Relaxed structures from a DFT study of a 4-layer stack of WS2 in AbA BcB CbC BcB stacking; sites lettered from the bottom, anions in capitals

They can include metastable forms, forms that only their symmetry keeps from distorting, and reference structures, such as a clean host or a free molecule. Many lattices were held, and may come from another functional.

A free-standing sheet (8 S and 4 W atoms), relaxed in r2SCAN+rVV10:
12
Lattice="2.7482 -1.5867 0 2.7482 1.5867 0 0 0 37" pbc="T T F"
S 0 0 7.548
W 1.832 0 9.112
S 0 0 10.677
S 1.832 0 13.805
W 3.664 0 15.369
S 1.832 0 16.935
S 3.664 0 20.061
W 1.832 0 21.627
S 3.664 0 23.192
S 1.832 0 26.326
W 3.664 0 27.892
S 1.832 0 29.456

A free-standing sheet (8 S and 4 W atoms), relaxed in rev-vdW-DF2:
12
Lattice="2.7455 -1.5851 0 2.7455 1.5851 0 0 0 37" pbc="T T F"
S 0 0 7.603
W 1.83 0 9.181
S 0 0 10.761
S 1.83 0 13.812
W 3.661 0 15.391
S 1.83 0 16.971
S 3.661 0 20.026
W 1.83 0 21.606
S 3.661 0 23.186
S 1.83 0 26.242
W 3.661 0 27.822
S 1.83 0 29.4

A free-standing sheet (8 S and 4 W atoms), relaxed in optB86b-vdW:
12
Lattice="2.7439 -1.5842 0 2.7439 1.5842 0 0 0 37" pbc="T T F"
S 0 0 7.577
W 1.829 0 9.156
S 0 0 10.736
S 1.829 0 13.802
W 3.659 0 15.381
S 1.829 0 16.962
S 3.659 0 20.033
W 1.829 0 21.614
S 3.659 0 23.194
S 1.829 0 26.268
W 3.659 0 27.848
S 1.829 0 29.427

A free-standing sheet (8 S and 4 W atoms), relaxed in LDA:
12
Lattice="2.7114 -1.5654 0 2.7114 1.5654 0 0 0 37" pbc="T T F"
S 0 0 7.821
W 1.808 0 9.385
S 0 0 10.952
S 1.808 0 13.891
W 3.615 0 15.457
S 1.808 0 17.024
S 3.615 0 19.972
W 1.808 0 21.539
S 3.615 0 23.106
S 1.808 0 26.051
W 3.615 0 27.618
S 1.808 0 29.183
